Relaxed point defects in Cu2InGaTe4 (I-4)

Each is one defect in a periodic cell, named by the atoms that it adds and removes. Nearby atoms may have rearranged, and its site needn't be the most stable one. Unless it was free, the lattice is the bulk crystal's, which may come from another functional.

One interstitial Te atom (Cu12Ga6In6Te25, charge +1, atomic moments summing to 0.7 μB), relaxed in HSE06:
49
Lattice="3.0481 -9.1444 -6.1008 3.0481 9.1444 -6.1008 9.1444 -3.0481 6.1008" pbc="T T T"
Cu 6.148 -2.938 -9.274
Cu 5.791 3.304 -8.853
Ga 9.425 -0.411 -8.793
Te 4.433 -4.252 -7.892
Te 4.429 1.6 -7.591
Te 7.648 -1.774 -7.533
In 6.072 -5.817 -6.326
Cu 3.126 -9.006 -6.146
Cu 9.102 3.002 -6.124
Cu 9.131 -3.162 -5.979
In 6.104 0.014 -6.05
In 12.184 -0.028 -6.027
Te 5.548 -8.814 -5.004
Te 3.747 -6.764 -4.9
Te 13.86 -4.369 -4.557
Te 4.435 -1.608 -4.526
Te 10.528 -1.619 -4.483
Te 7.737 1.603 -4.491
Te 4.478 4.515 -4.524
Te 7.676 -4.58 -4.438
Ga 6.061 -3.044 -3.058
Cu 3.057 0.019 -3.062
Ga 6.104 3.059 -3.053
Cu 9.145 -6.171 -3.032
Ga 12.174 -3.045 -3.036
Cu 9.131 -0.002 -3.031
Ga 12.071 3.074 -3.038
Cu 9.268 5.862 -2.94
Te 10.708 -10.755 -1.631
Te 4.633 -4.666 -1.558
Te 10.681 -4.666 -1.602
Te 1.439 -1.441 -1.639
Te 7.505 -1.402 -1.602
Te 10.707 1.413 -1.559
Te 4.62 1.468 -1.59
Te 7.56 -7.568 -1.535
Te 7.537 4.651 -1.52
Cu 12.165 -6.056 -0.045
In 3.071 -3.026 0.036
In 9.128 -2.999 -0.012
Cu 6.067 -0.009 -0.001
Cu 12.158 0.037 0.043
In 9.178 3.073 0.055
Te 7.502 -4.682 1.506
Te 10.683 -7.42 1.579
Te 10.758 -1.438 1.601
Te 7.489 1.448 1.552
Te 4.933 -1.674 1.66
Ga 9.129 0.042 3.012

One interstitial Te atom (Cu12Ga6In6Te25), relaxed in HSE06:
49
Lattice="3.0481 -9.1444 -6.1008 3.0481 9.1444 -6.1008 9.1444 -3.0481 6.1008" pbc="T T T"
Cu 6.17 -3.126 -9.146
Te 7.698 -1.618 -7.719
Te 4.502 1.634 -7.736
Te 4.566 -4.495 -7.645
Cu 9.178 -3.031 -6.177
In 6.152 -6.159 -6.11
In 6.115 0.035 -6.137
Cu 3.083 9.008 -5.989
Te 9.869 -6.874 -4.929
Te 4.488 -1.682 -4.654
Te 7.706 -4.439 -4.586
Te 10.586 -1.623 -4.554
Te 4.486 4.488 -4.586
Te 4.503 -7.733 -4.526
Te 13.821 -4.599 -4.453
Te 7.751 1.603 -4.537
Ga 6.145 -9.157 -3.073
Cu 3.081 -6.127 -3.082
Ga 6.038 -3.082 -3.143
Ga 12.197 -3.075 -3.072
Cu 9.167 -0.02 -3.092
Ga 12.187 3.003 -3.05
Ga 6.118 3.081 -3.113
Cu 3.181 -0.335 -2.983
Cu 8.925 -5.859 -2.791
Te 4.588 1.419 -1.76
Te 7.553 4.855 -1.805
Te 7.506 -1.479 -1.729
Te 4.655 -4.706 -1.616
Te 10.691 1.431 -1.566
Te 10.806 -10.914 -1.466
Te 7.544 -7.559 -1.526
Te 10.726 -4.621 -1.547
Te 1.459 -1.499 -1.54
Cu 6.053 0.051 -0.177
Cu 12.138 -6.151 -0.072
In 9.081 3.251 -0.133
In 9.212 -9.172 0.002
Cu 6.106 -6.075 -0.002
In 3.136 -3.052 0.023
In 9.168 -2.928 0.041
Cu 12.2 -0.033 -0.02
Te 8.552 0.124 1.074
Te 7.577 -4.65 1.541
Te 4.769 -1.369 1.524
Te 10.802 -7.56 1.589
Te 11.127 -1.704 1.658
Cu 6.235 -2.96 2.925
Ga 9.53 -0.365 3.345

One interstitial Te atom (Cu12Ga6In6Te25, charge -1, atomic moments summing to 0.6 μB), relaxed in HSE06:
49
Lattice="3.0481 -9.1444 -6.1008 3.0481 9.1444 -6.1008 9.1444 -3.0481 6.1008" pbc="T T T"
Ga 9.167 -0.084 -9.067
Cu 6.406 -3.486 -8.755
Te 4.531 1.655 -7.684
Te 7.712 -1.68 -7.597
Te 4.675 -4.706 -7.252
Cu 9.215 -3.09 -6.081
In 12.232 -0.065 -6.098
In 6.056 -0.031 -6.088
Cu 9.144 3.032 -6.102
In 5.993 6 -6.068
Cu 3.131 -3.074 -6.039
In 6.392 -6.264 -5.827
Te 13.336 -3.61 -5.261
Te 10.402 -1.454 -4.51
Te 7.717 1.577 -4.547
Te 4.457 4.311 -4.504
Te 4.551 -7.744 -4.411
Te 7.862 -4.449 -4.374
Te 4.452 -1.582 -4.449
Te 13.371 -6.097 -3.884
Ga 12.123 -2.85 -3.115
Cu 2.941 0.012 -3.08
Ga 12.148 3.002 -3.075
Cu 3.081 -6.093 -3.049
Cu 9.203 -6.131 -2.959
Ga 6.095 -3.056 -3.038
Cu 8.996 0.028 -3.01
Ga 6.134 2.998 -3.049
Te 10.867 -10.557 -1.755
Te 4.638 -4.684 -1.564
Te 10.914 -4.721 -1.641
Te 1.434 -1.478 -1.598
Te 4.613 1.345 -1.647
Te 10.735 1.32 -1.649
Te 7.58 4.663 -1.622
Te 7.562 -7.547 -1.542
Te 7.538 -1.487 -1.535
Cu 0.249 0.294 -0.206
In 9.238 -3.146 -0.059
Cu 5.839 -0.261 -0.094
In 8.879 2.723 -0.136
Cu 12.147 -0.094 -0.024
Te 7.078 1.317 1.436
Te 10.786 -7.558 1.588
Te 7.528 -4.664 1.557
Te 4.584 -1.615 1.643
Te 10.697 -1.446 1.567
Ga 9.202 0.421 2.857
Cu 6.214 -3.027 3.089

One interstitial Te atom (Cu12Ga6In6Te25, charge -2), relaxed in HSE06:
49
Lattice="3.0481 -9.1444 -6.1008 3.0481 9.1444 -6.1008 9.1444 -3.0481 6.1008" pbc="T T T"
Ga 9.177 -0.088 -9.015
Cu 6.383 -3.448 -8.751
Te 4.502 1.612 -7.709
Te 7.687 -1.673 -7.561
Te 4.727 -4.729 -7.226
In 6.024 -0.02 -6.064
Cu 9.199 2.949 -6.123
In 6.035 5.988 -6.099
Cu 3.159 -3.127 -6.01
Cu 9.181 -3.092 -6.037
In 12.356 -0.472 -5.971
In 6.374 -6.278 -5.755
Te 13.254 -3.235 -5.354
Te 7.682 1.605 -4.523
Te 4.445 4.361 -4.521
Te 4.535 -7.828 -4.422
Te 4.451 -1.603 -4.421
Te 10.237 -1.463 -4.361
Te 7.897 -4.51 -4.307
Te 13.323 -6.125 -3.874
Cu 3.094 -6.147 -3.056
Ga 12.034 -2.921 -3.103
Cu 2.929 0.029 -3.091
Ga 12.16 2.933 -3.115
Ga 6.111 -3.088 -3.03
Ga 6.112 3.058 -3.038
Cu 9.195 -6.252 -2.879
Cu 8.88 0.064 -2.909
Te 4.579 1.395 -1.66
Te 7.572 4.778 -1.669
Te 4.667 -4.751 -1.567
Te 10.887 -4.773 -1.577
Te 1.446 -1.529 -1.644
Te 10.684 1.367 -1.633
Te 7.462 -1.498 -1.465
Te 7.663 -7.735 -1.42
Cu 0.273 0.324 -0.355
Cu 5.784 -0.191 -0.078
Cu 12.174 -0.048 -0.08
In 8.922 2.939 -0.136
In 9.23 -3.132 -0.039
Te 7.105 1.402 1.337
Te 7.538 -4.7 1.546
Te 10.748 -1.409 1.514
Te 10.777 -7.651 1.561
Te 4.576 -1.593 1.636
Ga 9.304 0.57 2.701
Cu 6.294 -2.958 3.023
Te 7.97 -1.296 4.125
